Relaxed structures from a DFT study of an adatom of Al on free-standing monolayer 1T-HfS2

They can include metastable forms and reference structures, such as a clean host or a free molecule. Learned potentials proposed many of the starting structures, and made any amorphous part.

A slab (AlHf36S72, charge +2, net moment 1 μB), relaxed in r2SCAN+rVV10:
109
Lattice="21.7999 0 0 -10.8999 18.8793 0 0 0 19" pbc="T T F"
S 19.986 1.05 7.457
S 1.854 1.091 7.521
S 16.316 1.092 7.523
S 0.056 4.207 7.52
S 18.114 4.206 7.522
S 7.287 16.731 7.523
S 10.883 16.732 7.522
S 5.469 1.076 7.607
S 9.085 1.073 7.625
S 12.702 1.076 7.608
S 3.684 4.225 7.6
S 14.487 4.224 7.602
S -1.815 7.346 7.566
S 1.85 7.345 7.606
S 16.321 7.344 7.605
S -3.64 10.487 7.586
S 0.012 10.488 7.588
S 3.656 10.478 7.624
S 14.514 10.478 7.621
S -5.455 13.63 7.587
S -1.814 13.637 7.585
S 1.826 13.63 7.589
S 5.466 13.609 7.608
S 9.085 13.58 7.601
S 12.703 13.609 7.606
S -7.263 16.782 7.567
S -3.629 16.792 7.589
S 0 16.792 7.59
S 3.634 16.782 7.569
S 7.276 4.213 7.663
S 10.895 4.212 7.663
S 5.47 7.342 7.662
S 9.085 7.343 7.688
S 12.701 7.341 7.662
S 7.279 10.475 7.663
S 10.891 10.476 7.662
Hf -1.814 3.217 8.786
Hf -10.837 18.846 8.788
Hf 7.21 18.846 8.787
Hf 1.925 3.209 8.95
Hf 16.246 3.209 8.954
Hf -3.639 6.33 9.001
Hf 0.009 6.33 9.001
Hf -5.447 9.454 9.034
Hf -1.815 9.455 9.008
Hf 1.817 9.454 9.036
Hf -7.252 12.582 9.034
Hf -3.627 12.59 9.021
Hf -0.003 12.59 9.023
Hf 3.622 12.582 9.037
Hf 9.085 15.609 8.952
Hf -9.054 15.709 9.002
Hf -5.436 15.727 9.009
Hf -1.815 15.729 9.024
Hf 1.807 15.727 9.011
Hf 5.425 15.711 9.005
Hf -7.231 18.869 9.002
Hf -3.621 18.872 9.037
Hf -0.009 18.872 9.037
Hf 3.601 18.869 9.005
Hf 5.494 3.145 9.093
Hf 12.676 3.146 9.095
Hf 9.085 3.151 9.095
Hf 3.654 6.332 9.092
Hf 7.276 6.298 9.128
Hf 10.894 6.299 9.128
Hf 14.516 6.332 9.093
Hf 5.454 9.439 9.094
Hf 9.085 9.432 9.128
Hf 12.716 9.439 9.092
Hf 7.244 12.551 9.094
Hf 10.925 12.551 9.094
S -0.067 2.06 10.4
S 3.594 2.093 10.449
S 18.238 2.06 10.401
S -1.815 5.182 10.373
S 1.793 5.214 10.449
S -9.137 17.863 10.374
S 5.509 17.864 10.376
S 9.085 17.913 10.402
S 7.264 2.076 10.517
S 10.905 2.076 10.517
S 14.576 2.093 10.452
S 5.435 5.236 10.531
S 12.735 5.236 10.531
S 16.378 5.214 10.451
S -3.62 8.377 10.455
S -0.01 8.377 10.456
S 3.613 8.4 10.516
S 14.557 8.401 10.514
S -5.44 11.543 10.47
S -1.816 11.533 10.456
S 1.81 11.543 10.473
S 5.433 11.553 10.517
S 9.085 11.558 10.531
S 12.737 11.553 10.515
S -7.272 14.702 10.456
S -3.637 14.687 10.457
S 0.006 14.687 10.458
S 3.643 14.702 10.458
S 7.284 14.723 10.452
S 10.887 14.724 10.451
S -5.468 17.829 10.457
S -1.815 17.822 10.474
S 1.838 17.829 10.459
S 9.085 5.232 10.554
S 7.257 8.399 10.553
S 10.914 8.399 10.553
Al 19.985 1.051 11.543

A slab (AlHf36S72, charge +2, net moment 1 μB), relaxed in r2SCAN+rVV10:
109
Lattice="21.7999 0 0 -10.8999 18.8793 0 0 0 19" pbc="T T F"
S 1.903 1.1 7.42
S 19.897 1.099 7.422
S 10.9 16.682 7.421
S 5.509 1.089 7.594
S 16.292 1.089 7.597
S 0 4.179 7.586
S 3.697 4.227 7.595
S 18.104 4.226 7.596
S -1.831 7.341 7.624
S 1.832 7.341 7.623
S -3.646 10.481 7.642
S 0.001 10.487 7.626
S 3.647 10.482 7.642
S -5.458 13.623 7.623
S -1.818 13.636 7.626
S 1.819 13.637 7.627
S 5.459 13.624 7.624
S 9.089 13.566 7.595
S 12.712 13.565 7.594
S -7.281 16.79 7.585
S -3.627 16.795 7.623
S 0.001 16.797 7.642
S 3.629 16.796 7.625
S 7.282 16.791 7.587
S 9.095 1.07 7.668
S 12.707 1.07 7.669
S 7.294 4.212 7.68
S 10.901 4.208 7.706
S 14.507 4.211 7.681
S 5.474 7.341 7.668
S 9.094 7.336 7.706
S 12.707 7.336 7.706
S 16.327 7.341 7.668
S 7.28 10.469 7.668
S 10.901 10.458 7.68
S 14.521 10.469 7.668
Hf 0.001 0 8.495
Hf 3.725 0.044 8.93
Hf 18.077 0.043 8.934
Hf 1.901 3.204 8.932
Hf 19.902 3.204 8.933
Hf 9.076 15.632 8.933
Hf 12.724 15.632 8.931
Hf 0.001 6.31 9.03
Hf -5.436 15.725 9.029
Hf 5.436 15.725 9.031
Hf 10.9 0 9.099
Hf 5.5 3.175 9.097
Hf 9.099 3.153 9.138
Hf 12.703 3.153 9.139
Hf 16.303 3.174 9.098
Hf -3.647 6.327 9.083
Hf 3.648 6.327 9.082
Hf 7.28 6.303 9.138
Hf 14.521 6.302 9.139
Hf -5.448 9.441 9.099
Hf -1.813 9.449 9.061
Hf 1.814 9.449 9.061
Hf 5.45 9.44 9.098
Hf 9.082 9.424 9.138
Hf 12.719 9.424 9.139
Hf 10.9 12.529 9.097
Hf -7.243 12.557 9.082
Hf -3.624 12.586 9.061
Hf 0 12.587 9.064
Hf 3.625 12.585 9.061
Hf 7.244 12.558 9.082
Hf -1.811 15.726 9.06
Hf 1.811 15.726 9.061
Hf -3.596 18.875 9.081
Hf 3.597 18.875 9.084
Hf 10.9 6.294 9.163
S 0.001 1.97 10.322
S -9.193 17.895 10.32
S 9.196 17.895 10.322
S 3.592 2.074 10.427
S 18.209 2.075 10.429
S 10.901 14.733 10.428
S 7.25 2.083 10.538
S 14.551 2.084 10.54
S -1.805 5.191 10.453
S 1.806 5.191 10.453
S 5.429 5.237 10.539
S 16.372 5.238 10.54
S -3.617 8.39 10.522
S 0 8.368 10.49
S 3.618 8.39 10.522
S -1.816 11.538 10.5
S 1.816 11.538 10.5
S -5.443 11.553 10.522
S 5.444 11.552 10.522
S 9.08 11.56 10.539
S 12.721 11.56 10.539
S -7.307 14.721 10.452
S -3.653 14.696 10.489
S 0 14.684 10.501
S 3.654 14.695 10.49
S 7.309 14.72 10.454
S -5.502 17.848 10.451
S -1.826 17.818 10.522
S 1.826 17.818 10.523
S 5.503 17.848 10.455
S 10.9 2.081 10.564
S 9.075 5.24 10.584
S 12.725 5.24 10.584
S 7.252 8.4 10.564
S 10.9 8.401 10.584
S 14.548 8.4 10.564
Al 0.002 0 11.58

A slab (AlHf36S72, net moment 1 μB), relaxed in r2SCAN+rVV10:
109
Lattice="21.7999 0 0 -10.8999 18.8793 0 0 0 19" pbc="T T F"
S 19.98 1.052 7.23
S 1.846 1.072 7.275
S 5.46 1.063 7.346
S 12.705 1.06 7.341
S 16.323 1.068 7.269
S 0.033 4.215 7.28
S 3.649 4.207 7.341
S 14.517 4.205 7.339
S 18.136 4.21 7.27
S 1.835 7.349 7.346
S 16.333 7.348 7.339
S -1.816 7.35 7.314
S -3.638 10.492 7.343
S 0.006 10.491 7.344
S -5.454 13.633 7.343
S -1.817 13.636 7.348
S 1.82 13.631 7.345
S 9.081 13.618 7.346
S 7.265 16.743 7.288
S 10.895 16.743 7.283
S -7.264 16.78 7.329
S -3.632 16.786 7.343
S -0.003 16.785 7.344
S 3.629 16.778 7.322
S 9.082 1.059 7.351
S 7.268 4.205 7.373
S 10.897 4.204 7.365
S 5.457 7.344 7.373
S 9.082 7.345 7.387
S 12.708 7.343 7.364
S 3.643 10.485 7.364
S 7.271 10.485 7.379
S 10.892 10.485 7.378
S 14.523 10.486 7.355
S 5.455 13.618 7.353
S 12.708 13.62 7.352
Hf -1.816 3.178 8.615
Hf -10.875 18.865 8.615
Hf 7.242 18.863 8.618
Hf 1.855 3.168 8.733
Hf 16.315 3.165 8.729
Hf -3.638 6.304 8.748
Hf 9.085 15.687 8.741
Hf 7.269 -0.001 8.786
Hf 10.896 -0.001 8.783
Hf 14.523 -0.002 8.753
Hf 5.465 3.144 8.804
Hf 9.085 3.147 8.805
Hf 12.704 3.144 8.796
Hf 0.003 6.307 8.751
Hf 3.64 6.305 8.807
Hf 7.271 6.292 8.823
Hf 10.9 6.293 8.819
Hf 14.529 6.304 8.797
Hf -5.45 9.444 8.782
Hf -1.818 9.443 8.769
Hf 1.816 9.445 8.788
Hf 5.452 9.438 8.815
Hf 9.085 9.436 8.827
Hf 12.717 9.438 8.808
Hf -7.263 12.585 8.788
Hf -3.633 12.588 8.784
Hf -0.003 12.589 8.784
Hf 3.628 12.586 8.791
Hf 7.258 12.575 8.815
Hf 10.909 12.574 8.813
Hf -9.072 15.726 8.762
Hf -5.445 15.733 8.776
Hf -1.817 15.734 8.784
Hf 1.813 15.734 8.774
Hf 5.439 15.725 8.761
Hf -7.257 18.877 8.759
S -1.816 5.199 10.149
S -0.055 2.066 10.154
S 3.608 2.094 10.203
S 7.264 2.09 10.241
S 10.907 2.089 10.234
S 14.562 2.093 10.203
S 18.222 2.067 10.15
S 1.797 5.222 10.207
S 5.441 5.237 10.245
S 12.73 5.236 10.238
S 16.37 5.222 10.203
S -3.628 8.375 10.207
S -0.007 8.376 10.208
S 3.623 8.39 10.244
S 14.546 8.389 10.234
S -5.446 11.536 10.223
S -1.817 11.531 10.22
S 1.814 11.538 10.226
S 12.724 11.544 10.247
S -7.275 14.696 10.218
S -3.636 14.686 10.219
S 0.003 14.687 10.221
S 3.641 14.696 10.214
S 7.276 14.712 10.213
S 10.892 14.71 10.209
S -5.465 17.834 10.217
S -1.815 17.828 10.222
S 1.832 17.834 10.213
S -9.123 17.855 10.156
S 5.49 17.854 10.155
S 9.084 17.899 10.162
S 9.086 5.237 10.258
S 7.263 8.391 10.259
S 10.908 8.391 10.259
S 5.444 11.545 10.25
S 9.085 11.547 10.251
Al 19.985 1.05 11.77

A slab (AlHf36S72, net moment 1 μB), relaxed in r2SCAN+rVV10:
109
Lattice="21.7999 0 0 -10.8999 18.8793 0 0 0 19" pbc="T T F"
S 19.98 1.052 7.228
S 1.846 1.071 7.272
S 5.46 1.063 7.342
S 9.083 1.059 7.345
S 12.707 1.061 7.337
S 16.324 1.07 7.269
S 0.032 4.214 7.276
S 3.649 4.207 7.336
S 14.52 4.205 7.338
S 18.137 4.21 7.269
S -1.816 7.35 7.311
S 1.836 7.348 7.341
S 16.334 7.347 7.337
S -3.638 10.491 7.339
S 0.006 10.49 7.339
S -5.454 13.633 7.34
S -1.817 13.636 7.343
S 1.821 13.632 7.339
S 5.457 13.618 7.349
S 9.083 13.618 7.343
S 12.709 13.62 7.35
S 7.267 16.744 7.285
S 10.897 16.743 7.281
S -7.264 16.779 7.326
S -3.632 16.786 7.338
S -0.002 16.785 7.339
S 3.63 16.778 7.318
S 7.268 4.205 7.366
S 10.899 4.204 7.36
S 5.458 7.344 7.367
S 9.083 7.345 7.382
S 12.711 7.343 7.361
S 3.644 10.485 7.358
S 7.272 10.485 7.374
S 10.893 10.486 7.375
S 14.524 10.487 7.352
Hf -1.815 3.177 8.614
Hf -10.873 18.864 8.613
Hf 7.243 18.863 8.617
Hf 1.855 3.168 8.73
Hf 16.317 3.165 8.73
Hf -3.637 6.303 8.746
Hf 0.003 6.306 8.747
Hf 9.085 15.687 8.738
Hf 7.27 -0.001 8.78
Hf 10.897 0 8.777
Hf 14.525 -0.001 8.751
Hf 5.465 3.144 8.799
Hf 9.085 3.147 8.798
Hf 12.706 3.144 8.793
Hf 3.64 6.304 8.801
Hf 7.272 6.292 8.817
Hf 10.9 6.293 8.814
Hf 14.53 6.303 8.794
Hf -5.449 9.444 8.779
Hf -1.818 9.443 8.765
Hf 1.817 9.444 8.782
Hf 5.453 9.438 8.809
Hf 9.086 9.436 8.822
Hf 12.718 9.437 8.805
Hf -7.262 12.585 8.787
Hf -3.633 12.588 8.78
Hf -0.002 12.588 8.779
Hf 3.629 12.585 8.786
Hf 7.259 12.574 8.811
Hf 10.91 12.574 8.811
Hf -9.072 15.726 8.76
Hf -5.445 15.733 8.773
Hf -1.817 15.734 8.779
Hf 1.813 15.734 8.769
Hf 5.44 15.725 8.756
Hf -7.256 18.877 8.756
S -1.814 5.199 10.147
S -0.054 2.066 10.152
S 3.609 2.094 10.199
S 7.265 2.09 10.235
S 10.907 2.088 10.229
S 14.561 2.093 10.201
S 18.223 2.067 10.15
S 1.798 5.223 10.203
S 5.442 5.237 10.239
S 12.731 5.236 10.234
S 16.371 5.223 10.202
S -3.626 8.375 10.204
S -0.005 8.376 10.203
S 3.624 8.39 10.238
S 14.547 8.389 10.231
S -5.445 11.536 10.22
S -1.816 11.532 10.216
S 1.815 11.538 10.221
S 5.445 11.544 10.245
S 9.085 11.546 10.248
S 12.725 11.543 10.245
S -7.274 14.697 10.215
S -3.635 14.686 10.214
S 0.004 14.687 10.215
S 3.642 14.696 10.209
S 7.276 14.711 10.209
S 10.893 14.71 10.207
S -5.464 17.834 10.213
S -1.814 17.828 10.216
S 1.832 17.834 10.208
S -9.123 17.855 10.154
S 5.49 17.853 10.152
S 9.085 17.898 10.159
S 9.087 5.236 10.252
S 7.263 8.391 10.253
S 10.909 8.39 10.255
Al 19.989 1.049 11.772

A slab (AlHf36S72, net moment 1 μB), relaxed in r2SCAN+rVV10:
109
Lattice="21.7999 0 0 -10.8999 18.8793 0 0 0 19" pbc="T T F"
S 1.884 1.091 7.201
S 19.924 1.085 7.183
S 10.899 16.706 7.199
S 5.482 1.068 7.325
S 16.321 1.07 7.33
S 0.006 4.207 7.312
S 3.666 4.216 7.329
S 18.136 4.217 7.325
S 9.087 13.599 7.34
S 12.719 13.599 7.332
S -7.255 16.778 7.322
S 7.266 16.777 7.318
S 9.091 1.059 7.38
S 12.711 1.058 7.371
S 7.283 4.205 7.383
S 10.901 4.202 7.392
S 14.522 4.206 7.379
S -1.822 7.35 7.358
S 1.828 7.348 7.355
S 5.464 7.345 7.382
S 9.089 7.341 7.394
S 12.714 7.342 7.398
S 16.341 7.346 7.375
S -3.636 10.488 7.379
S 0.002 10.492 7.373
S 3.641 10.487 7.379
S 7.274 10.48 7.382
S 10.903 10.474 7.387
S 14.53 10.48 7.384
S -5.448 13.626 7.366
S -1.814 13.636 7.372
S 1.818 13.635 7.375
S 5.453 13.626 7.358
S -3.624 16.788 7.36
S 0.002 16.788 7.376
S 3.628 16.786 7.355
Hf -10.896 18.877 8.399
Hf 3.671 0.018 8.711
Hf 18.137 0.018 8.703
Hf 1.85 3.167 8.711
Hf 19.955 3.166 8.697
Hf 9.083 15.693 8.715
Hf 12.723 15.693 8.711
Hf 7.279 0.003 8.806
Hf 10.901 0.003 8.818
Hf 14.522 0 8.8
Hf 9.088 3.147 8.829
Hf 12.713 3.147 8.827
Hf 5.466 3.153 8.802
Hf 16.336 3.155 8.799
Hf -3.636 6.302 8.799
Hf 0.001 6.297 8.772
Hf 3.642 6.301 8.803
Hf 7.271 6.292 8.832
Hf 10.901 6.29 8.841
Hf 14.53 6.293 8.829
Hf -5.448 9.438 8.821
Hf -1.813 9.442 8.807
Hf 1.818 9.44 8.807
Hf 5.452 9.437 8.822
Hf 9.084 9.432 8.834
Hf 12.718 9.432 8.834
Hf -7.257 12.576 8.809
Hf -3.628 12.588 8.81
Hf 0.002 12.588 8.815
Hf 3.632 12.588 8.808
Hf 7.259 12.575 8.807
Hf 10.902 12.565 8.81
Hf -5.442 15.733 8.78
Hf -1.814 15.736 8.809
Hf 1.816 15.734 8.807
Hf 5.446 15.734 8.777
S -0.002 1.993 10.091
S -9.176 17.885 10.098
S 9.172 17.886 10.092
S 3.602 2.079 10.183
S 14.55 2.09 10.247
S 18.2 2.08 10.176
S -1.806 5.199 10.201
S 1.807 5.203 10.2
S 16.365 5.234 10.245
S -3.624 8.381 10.249
S 0.001 8.37 10.233
S -1.817 11.535 10.248
S -7.297 14.713 10.207
S -3.647 14.693 10.239
S 0.003 14.687 10.25
S 3.651 14.694 10.235
S 7.298 14.713 10.206
S 10.902 14.72 10.186
S -5.489 17.842 10.203
S 1.828 17.829 10.247
S 5.493 17.845 10.204
S 7.255 2.092 10.253
S 10.902 2.092 10.264
S 5.439 5.234 10.256
S 9.08 5.24 10.272
S 12.723 5.239 10.276
S 3.629 8.383 10.252
S 7.262 8.392 10.267
S 10.902 8.393 10.276
S 14.54 8.391 10.267
S -5.452 11.545 10.257
S 1.821 11.536 10.251
S 5.454 11.545 10.251
S 9.086 11.552 10.258
S 12.717 11.55 10.253
S -1.824 17.83 10.256
Al 0.005 0.009 11.817

A slab (AlHf36S72, charge +1), relaxed in r2SCAN+rVV10:
109
Lattice="21.7999 0 0 -10.8999 18.8793 0 0 0 19" pbc="T T F"
S 19.988 1.051 7.2
S 1.85 1.074 7.268
S 5.463 1.069 7.34
S 12.702 1.07 7.33
S 16.32 1.077 7.255
S 0.038 4.211 7.267
S 3.656 4.209 7.345
S 14.51 4.213 7.339
S 18.132 4.213 7.264
S -1.816 7.347 7.31
S 1.84 7.343 7.339
S 16.327 7.347 7.342
S -3.643 10.487 7.334
S 0.006 10.485 7.327
S -5.457 13.629 7.335
S -1.82 13.635 7.326
S 1.821 13.628 7.32
S 5.461 13.612 7.329
S 9.087 13.607 7.34
S 12.708 13.613 7.344
S 7.276 16.742 7.255
S 10.898 16.742 7.264
S -7.262 16.779 7.311
S -3.634 16.79 7.33
S -0.005 16.791 7.322
S 3.63 16.78 7.295
S 9.082 1.069 7.353
S 7.271 4.209 7.386
S 10.894 4.211 7.384
S 5.463 7.339 7.385
S 9.084 7.343 7.408
S 12.703 7.343 7.389
S 3.649 10.478 7.351
S 7.277 10.477 7.383
S 10.893 10.478 7.39
S 14.518 10.48 7.364
Hf -1.818 3.179 8.592
Hf -10.874 18.863 8.591
Hf 7.239 18.864 8.58
Hf 1.856 3.17 8.723
Hf 16.31 3.17 8.715
Hf -3.637 6.31 8.741
Hf 0.003 6.309 8.741
Hf -9.07 15.722 8.742
Hf 1.812 15.73 8.742
Hf 5.44 15.724 8.726
Hf 9.085 15.684 8.714
Hf -7.253 18.874 8.743
Hf 3.617 18.875 8.726
Hf 10.895 -0.002 8.769
Hf 5.466 3.146 8.809
Hf 9.084 3.149 8.817
Hf 12.701 3.147 8.802
Hf 3.64 6.307 8.809
Hf 7.269 6.295 8.843
Hf 10.897 6.296 8.844
Hf 14.527 6.308 8.81
Hf -5.449 9.446 8.783
Hf -1.816 9.447 8.756
Hf 1.817 9.446 8.773
Hf 5.451 9.44 8.815
Hf 9.083 9.437 8.845
Hf 12.716 9.439 8.825
Hf -7.26 12.584 8.784
Hf -3.63 12.588 8.768
Hf 0 12.588 8.759
Hf 3.63 12.585 8.767
Hf 7.258 12.574 8.802
Hf 10.911 12.572 8.812
Hf -5.444 15.73 8.759
Hf -1.816 15.732 8.761
Hf -3.629 18.877 8.776
S -0.058 2.064 10.13
S 18.223 2.063 10.121
S -1.817 5.193 10.134
S -9.127 17.856 10.136
S 5.493 17.855 10.12
S 9.081 17.897 10.122
S 3.601 2.088 10.195
S 7.261 2.084 10.24
S 10.909 2.082 10.235
S 14.567 2.085 10.184
S 1.792 5.221 10.195
S 16.376 5.218 10.192
S -3.622 8.376 10.198
S -0.008 8.377 10.195
S 3.617 8.395 10.238
S 14.55 8.391 10.245
S -5.443 11.541 10.217
S -1.814 11.535 10.199
S 1.813 11.543 10.204
S 5.439 11.554 10.233
S 12.725 11.552 10.247
S -7.275 14.701 10.2
S -3.634 14.688 10.2
S 0.007 14.688 10.191
S 3.642 14.701 10.183
S 7.273 14.72 10.184
S 10.889 14.72 10.193
S -5.466 17.832 10.197
S -1.814 17.825 10.207
S 1.837 17.83 10.184
S 5.433 5.236 10.254
S 9.083 5.234 10.272
S 12.734 5.233 10.252
S 7.256 8.397 10.272
S 10.907 8.395 10.276
S 9.08 11.558 10.253
Al 19.979 1.042 11.8

A slab (AlHf36S72, charge +1), relaxed in r2SCAN+rVV10:
109
Lattice="21.7999 0 0 -10.8999 18.8793 0 0 0 19" pbc="T T F"
S 1.883 1.085 7.17
S 19.921 1.085 7.166
S 10.903 16.708 7.17
S 5.486 1.07 7.314
S 16.317 1.07 7.306
S 0.002 4.2 7.283
S 3.671 4.214 7.312
S 18.132 4.215 7.305
S -1.826 7.346 7.326
S 1.83 7.345 7.328
S -3.642 10.486 7.348
S 0.001 10.489 7.337
S 3.645 10.483 7.347
S -5.452 13.625 7.335
S -1.818 13.637 7.342
S 1.818 13.635 7.337
S 5.455 13.623 7.328
S 9.087 13.594 7.311
S 12.717 13.595 7.314
S -7.259 16.778 7.29
S -3.625 16.79 7.335
S -0.001 16.792 7.348
S 3.626 16.789 7.327
S 7.264 16.779 7.283
S 9.091 1.064 7.366
S 12.708 1.063 7.361
S 7.284 4.206 7.376
S 10.899 4.204 7.394
S 14.516 4.206 7.368
S 5.468 7.341 7.367
S 9.091 7.338 7.398
S 12.709 7.339 7.394
S 16.334 7.344 7.361
S 7.277 10.474 7.366
S 10.901 10.469 7.376
S 14.525 10.476 7.366
Hf 0 0 8.367
Hf 3.671 0.015 8.68
Hf 18.131 0.015 8.674
Hf 1.849 3.171 8.675
Hf 19.953 3.172 8.673
Hf 0.002 6.304 8.739
Hf -5.44 15.728 8.75
Hf 5.443 15.728 8.739
Hf 9.08 15.692 8.675
Hf 12.724 15.692 8.679
Hf 7.282 -0.001 8.783
Hf 10.9 0.001 8.799
Hf 14.519 -0.001 8.775
Hf 9.089 3.15 8.826
Hf 12.712 3.15 8.82
Hf 5.469 3.157 8.788
Hf 16.332 3.157 8.779
Hf -3.639 6.307 8.774
Hf 3.64 6.306 8.78
Hf 7.272 6.296 8.829
Hf 10.901 6.293 8.845
Hf 14.529 6.296 8.82
Hf -5.449 9.44 8.799
Hf -1.814 9.444 8.771
Hf 1.818 9.444 8.771
Hf 5.452 9.439 8.801
Hf 9.084 9.433 8.828
Hf 12.718 9.433 8.826
Hf -7.256 12.574 8.783
Hf -3.627 12.585 8.777
Hf 0.002 12.586 8.775
Hf 3.631 12.585 8.771
Hf 7.259 12.574 8.779
Hf 10.901 12.563 8.788
Hf -1.812 15.73 8.778
Hf 1.815 15.73 8.771
S 0 1.996 10.057
S 18.204 2.078 10.148
S -9.172 17.882 10.06
S 9.173 17.883 10.056
S 3.597 2.078 10.154
S 7.25 2.088 10.235
S 14.553 2.087 10.226
S -1.803 5.204 10.165
S 1.804 5.204 10.169
S 5.432 5.235 10.235
S 16.37 5.234 10.226
S -3.621 8.385 10.219
S 0.002 8.373 10.198
S 3.623 8.386 10.223
S -5.449 11.548 10.225
S -1.814 11.536 10.212
S 1.819 11.537 10.21
S 5.45 11.55 10.222
S 9.083 11.559 10.234
S 12.717 11.557 10.234
S -7.296 14.714 10.175
S -3.647 14.692 10.207
S 0.003 14.684 10.213
S 3.651 14.693 10.198
S 7.296 14.716 10.168
S 10.9 14.727 10.154
S -5.491 17.842 10.175
S -1.824 17.826 10.225
S 1.829 17.824 10.22
S 5.492 17.84 10.166
S 10.902 2.088 10.253
S 9.077 5.241 10.272
S 12.726 5.24 10.266
S 7.258 8.397 10.258
S 10.901 8.399 10.272
S 14.544 8.395 10.253
Al 21.797 0 11.834

A slab (AlHf36S72, charge +2, net moment 1 μB), relaxed in HSE06:
109
Lattice="21.8967 0 0 -10.9484 18.9631 0 0 0 19" pbc="T T F"
S 1.866 1.096 7.532
S 16.382 1.097 7.532
S 20.072 1.052 7.453
S 0.059 4.22 7.519
S 18.188 4.221 7.52
S 7.32 16.804 7.531
S 10.929 16.803 7.532
S 5.497 1.079 7.636
S 12.751 1.079 7.637
S 3.709 4.24 7.61
S 14.539 4.241 7.612
S -1.825 7.38 7.561
S 1.86 7.376 7.603
S 16.387 7.377 7.606
S -3.659 10.54 7.593
S 0.009 10.54 7.59
S 3.671 10.527 7.623
S 14.577 10.528 7.628
S 9.125 13.641 7.606
S -5.479 13.697 7.607
S -1.825 13.705 7.608
S 1.829 13.697 7.603
S 5.488 13.672 7.613
S 12.761 13.672 7.617
S -7.292 16.857 7.589
S -3.645 16.87 7.623
S -0.005 16.871 7.622
S 3.643 16.858 7.587
S 9.124 1.076 7.662
S 7.31 4.225 7.686
S 10.939 4.225 7.687
S 5.496 7.37 7.666
S 9.125 7.372 7.697
S 12.752 7.371 7.669
S 7.311 10.523 7.663
S 10.938 10.523 7.665
Hf -1.825 3.23 8.778
Hf -10.889 18.931 8.786
Hf 7.24 18.931 8.786
Hf 1.939 3.227 8.95
Hf 16.309 3.227 8.951
Hf -3.657 6.357 8.992
Hf 0.008 6.357 8.99
Hf -5.472 9.496 9.032
Hf -1.824 9.497 9.004
Hf 1.823 9.496 9.028
Hf -7.285 12.638 9.042
Hf -3.645 12.646 9.035
Hf -0.004 12.646 9.032
Hf 3.636 12.638 9.037
Hf 9.124 15.674 8.957
Hf -9.097 15.78 9.012
Hf -5.462 15.797 9.034
Hf 1.813 15.797 9.031
Hf 5.448 15.78 9.009
Hf -7.265 18.953 9.02
Hf 3.616 18.953 9.019
Hf 5.52 3.159 9.114
Hf 9.124 3.165 9.122
Hf 12.729 3.159 9.116
Hf 7.307 6.327 9.137
Hf 10.94 6.327 9.139
Hf 3.67 6.362 9.093
Hf 14.577 6.362 9.096
Hf 5.477 9.481 9.087
Hf 9.124 9.474 9.127
Hf 12.771 9.481 9.092
Hf 7.274 12.606 9.093
Hf 10.973 12.606 9.096
Hf -1.825 15.799 9.053
Hf -3.639 18.956 9.071
Hf -0.01 18.955 9.071
S -0.079 2.068 10.392
S 18.326 2.068 10.393
S -1.824 5.205 10.358
S 1.796 5.239 10.442
S 16.452 5.239 10.444
S -3.637 8.411 10.446
S -0.011 8.411 10.444
S -9.187 17.945 10.377
S 5.538 17.944 10.376
S 9.124 18.004 10.398
S 3.602 2.106 10.459
S 7.293 2.09 10.542
S 10.955 2.089 10.542
S 14.647 2.105 10.46
S 5.455 5.266 10.536
S 12.792 5.266 10.539
S 3.627 8.44 10.507
S 7.286 8.441 10.55
S 14.62 8.44 10.511
S -5.467 11.589 10.473
S -1.824 11.577 10.458
S 1.819 11.589 10.469
S 5.456 11.601 10.51
S 9.123 11.608 10.527
S 12.791 11.602 10.515
S -3.656 14.747 10.476
S 0.008 14.747 10.474
S -7.312 14.764 10.467
S 3.663 14.763 10.463
S 7.315 14.786 10.451
S 10.931 14.787 10.453
S -5.5 17.908 10.479
S -1.824 17.9 10.504
S 1.852 17.907 10.478
S 9.123 5.263 10.566
S 10.96 8.441 10.552
Al 20.071 1.06 11.547
